Relaxed crystal structures

CrOsO4 (I41md), relaxed in r2SCAN+rVV10:
{"group": "I4_1md", "cell": {"a": 6.371, "c": 6.029}, "sites": [["Cr", "4a", 0, 0, 0], ["Os", "4a", 0, 0, 0.4917], ["O", "8b", 0, 0.1971, 0.2475], ["O", "8b", 0, 0.1964, 0.7447]]}

Cr3OsO6F2 (Immm), relaxed in r2SCAN+rVV10:
{"group": "Immm", "cell": {"a": 6.456, "b": 6.342, "c": 6.022}, "sites": [["Os", "2a", 0, 0, 0], ["Cr", "2c", 0.5, 0.5, 0], ["Cr", "4j", 0.5, 0, 0.2343], ["O", "4e", 0.3053, 0, 0], ["F", "4f", 0.1957, 0.5, 0], ["O", "8l", 0, 0.197, 0.249]]}

Cr3OsO6F2 (P2), relaxed in r2SCAN+rVV10:
{"group": "P2", "cell": {"a": 4.407, "b": 5.518, "c": 4.987, "beta": 89.65}, "sites": [["Os", "1a", 0, 0.155, 0], ["Cr", "1b", 0, 0.8861, 0.5], ["Cr", "1c", 0.5, 0.6553, 0], ["Cr", "1d", 0.5, 0.3489, 0.5], ["O", "2e", 0.2664, 0.397, 0.1712], ["O", "2e", 0.2351, 0.1309, 0.6678], ["F", "2e", 0.2658, 0.6306, 0.6663], ["O", "2e", 0.2371, 0.896, 0.1697]]}

Cr3OsO6F2 (P21212), relaxed in r2SCAN+rVV10:
{"group": "P2_12_12", "cell": {"a": 10.026, "b": 4.406, "c": 5.515}, "sites": [["Os", "2a", 0, 0, 0.0385], ["Cr", "2b", 0, 0.5, 0.5406], ["Cr", "4c", 0.7475, -0.0031, 0.7684], ["O", "4c", 0.0844, 0.2689, 0.2802], ["O", "4c", 0.085, 0.2357, 0.7791], ["O", "4c", 0.8322, 0.2211, 0.0177], ["F", "4c", 0.832, 0.272, 0.5172]]}

CrGeI4 (P2/m), relaxed in r2SCAN+rVV10:
{"group": "P2/m", "cell": {"a": 7.346, "b": 4.065, "c": 6.858, "beta": 92.76}, "sites": [["Cr", "1a", 0, 0, 0], ["Ge", "1e", 0.5, 0.5, 0], ["I", "2n", 0.1592, 0.5, 0.2316], ["I", "2m", 0.6716, 0, 0.2628]]}

CrTeI (P21/m), relaxed in r2SCAN+rVV10:
{"group": "P2_1/m", "cell": {"a": 6.898, "b": 3.924, "c": 6.579, "beta": 90.27}, "sites": [["Cr", "2e", 0.2428, 0.25, 0.0037], ["Te", "2e", 0.0802, 0.75, 0.2281], ["I", "2e", 0.5833, 0.25, 0.2448]]}

CrPoI (P21/m), relaxed in r2SCAN+rVV10:
{"group": "P2_1/m", "cell": {"a": 7.032, "b": 4.006, "c": 6.545, "beta": 88.87}, "sites": [["Cr", "2e", 0.2501, 0.25, 0.0029], ["Po", "2e", 0.0734, 0.75, 0.2396], ["I", "2e", 0.5779, 0.25, 0.2454]]}

CrPoBr (P21/m), relaxed in r2SCAN+rVV10:
{"group": "P2_1/m", "cell": {"a": 6.807, "b": 3.882, "c": 6.261, "beta": 88.52}, "sites": [["Cr", "2e", 0.2628, 0.25, -0.0029], ["Po", "2e", 0.0733, 0.75, 0.2492], ["Br", "2e", 0.5712, 0.25, 0.2372]]}

BiCr2I3 (C2/m), relaxed in r2SCAN+rVV10:
{"group": "C2/m", "cell": {"a": 13.803, "b": 8.422, "c": 6.498, "beta": 90.14}, "sites": [["Cr", "4g", 0, 0.2755, 0], ["Cr", "4i", 0.2445, 0, -0.0087], ["Bi", "4i", 0.0636, 0, 0.2107], ["I", "4i", 0.5868, 0, 0.2624], ["I", "8j", 0.3334, 0.242, 0.2393]]}

CrPoAt (P21/m), relaxed in r2SCAN+rVV10:
{"group": "P2_1/m", "cell": {"a": 7.121, "b": 4.065, "c": 6.685, "beta": 89.72}, "sites": [["Cr", "2e", 0.2438, 0.25, 0.0053], ["Po", "2e", 0.0766, 0.75, 0.2353], ["At", "2e", 0.583, 0.25, 0.2501]]}

CrPoI (F-43m), relaxed in r2SCAN+rVV10:
{"group": "F-43m", "cell": {"a": 11.426}, "sites": [["Cr", "16e", 0.6252, 0.6252, 0.6252], ["Po", "16e", 0.3802, 0.3802, 0.3802], ["I", "16e", 0.8728, 0.8728, 0.8728]]}

CrPoI (C2/m), relaxed in r2SCAN+rVV10:
{"group": "I2/m", "cell": {"a": 7.046, "b": 3.986, "c": 13.193, "beta": 92.15}, "sites": [["Cr", "4i", 0.5008, 0, 0.2505], ["Po", "4i", 0.8388, 0, 0.8682], ["I", "4i", 0.8391, 0, 0.3728]]}

CrPoI (P-3m1), relaxed in r2SCAN+rVV10:
{"group": "P-3m1", "cell": {"a": 4.006, "c": 13.173}, "sites": [["Cr", "2c", 0, 0, 0.2413], ["Po", "2d", "1/3", "2/3", 0.1204], ["I", "2d", "1/3", "2/3", 0.6339]]}
